BaZnOPo (P63mc)

This crystal was derived from BaCdOPo (P63mc; itself a constructed crystal) by replacing Cd by Zn.

Method
r2SCAN: meta-GGA DFT (our DFT code), gave the structure
HSE06: hybrid DFT (VASP), at the r2SCAN geometry
PBEsol: plane-wave DFT (our DFT code), relaxed for itself
PBEsol+U: plane-wave DFT (VASP; U = 7.5 eV on Zn d), relaxed for itself

Computing times, on virtual CPUs of a shared Intel Xeon server
Method | k-points | One run
r2SCAN (our DFT code) | 6×6×2 | 1.9 min on 1 CPU
PBEsol (our DFT code) | 6×6×2 | 78 s on 1 CPU
PBEsol+U (VASP) | 6×6×2 | not given
r2SCAN+rVV10 (our DFT code) | 6×6×2 | 98 s on 2 CPUs
TASK (VASP) | 6×6×2 | not given
HSE06 (VASP) | 4×4×1 | not given
DD-r2SCANH (VASP) | 4×4×1 | not given
One run is the wall time to compute the 8-atom cell from scratch, at fixed geometry with those k-points, plus any analysis of its bands, orbitals and charges, which differs between methods. One run of DD-r2SCANH (VASP) leaves out the run for its permittivity.

Spin-orbit coupling splits the 6p bands of Po by 2 eV or more, so the gaps, masses and densities of states of a method without it are rough.

Properties
Property | r2SCAN | HSE06 | PBEsol | PBEsol+U
Band gap (eV) | 1.48 | 1.83 | 1.01 | 1.25
Formation energy (eV/atom) | −1.710 | n/a | −1.530 | n/a
Volume per atom (Å³) | 27.19 | n/a | 26.31 | 25.93
Mean static permittivity | 12.9 | n/a | n/a | n/a
Bulk modulus (GPa) | n/a | n/a | 43 | n/a
Harmonic-mean electron mass (m_e) | 0.131 | n/a | 0.101 | 0.116

In r2SCAN the gap is direct; the valence edge is mainly Po p. TASK in the program VASP disagrees on the band gap, giving 2.36 eV.

Stability
At 0 K, r2SCAN finds no imaginary vibration at the zone centre.

Structure
The crystal is hexagonal (P63mc). Its primitive cell in extended XYZ format, in Å:
8
Lattice="2.1934 0 3.799 -4.3867 0 0 0 -13.0524 0" pbc="T T T"
O 0 -0.689 0
O 0 -7.215 0
Zn 0 -2.579 0
Zn 0 -9.106 0
Ba -2.193 -0.038 1.266
Ba 0 -6.565 2.533
Po -2.193 -3.716 1.266
Po 0 -10.242 2.533

Ba has 3 O at 2.61 Å; Zn has 1 O at 1.89 and 3 Po at 2.78 Å.